Crystal record: AgSe2O5 (C2/c)

The starting structure is a guess, made by putting other elements into another crystal's structure, and relaxing or resizing it with learned potentials.

How was it computed?
We optimised the atoms and lattice with plane-wave r2SCAN+D3(BJ) in VASP, keeping the symmetry. For comparison we relaxed it with the machine-learned potential SevenNet-l3i5+D3(BJ) and optPBE-vdW (VASP).

Computing times, on virtual CPUs of a shared Intel Xeon server
Method | k-points | One run
r2SCAN+D3(BJ) (VASP) | 5×5×4 | not given
r2SCAN+D3(BJ) (GPAW) | 5×5×4 | 43 min on 8 CPUs
optPBE-vdW (VASP) | 5×5×4 | not given
r2SCAN+D4 (VASP) | 5×5×4 | not given
HSE06+D3(BJ) (VASP) | 3×3×2 | not given
M06-SX (VASP) | 3×3×2 | not given
SevenNet-l3i5+D3(BJ) | n/a | 1 s on 1 CPU
One run is the wall time to compute the 16-atom cell from scratch, at fixed geometry with those k-points, plus any analysis of its bands, orbitals and charges, which differs between methods.

optPBE-vdW is a nonlocal van der Waals functional whose exchange was fitted to molecular dimers.

Where are the atoms?
Monoclinic, C2/c (No. 15), with a = 12.315 Å, b = 5.577 Å, c = 7.439 Å, β = 110.4°
O 4e (0, 0.575, 1/4), 8f (0.1338, 0.249, 0.146), 8f (0.1323, 0.246, 0.504)
Se 8f (0.1425, 0.430, 0.330)
Ag 4a (0, 0, 0)

Ag has 4 O at 2.12 to 2.14 Å; Se has 3 O at 1.68 to 1.83 Å.

What does the calculation predict?
Property | Method and value
Formation energy (eV/atom) | r2SCAN+D3(BJ) gives −0.669, SevenNet-l3i5+D3(BJ) gives −0.604, optPBE-vdW gives −0.710
Volume per atom (Å³) | r2SCAN+D3(BJ) gives 14.96, SevenNet-l3i5+D3(BJ) gives 15.73, optPBE-vdW gives 16.04
Bulk modulus (GPa) | SevenNet-l3i5+D3(BJ) gives 20

It has no band gap in r2SCAN+D3(BJ).

What is known of its stability?
At 0 K, SevenNet-l3i5+D3(BJ) finds no imaginary vibration in a supercell of 64 atoms.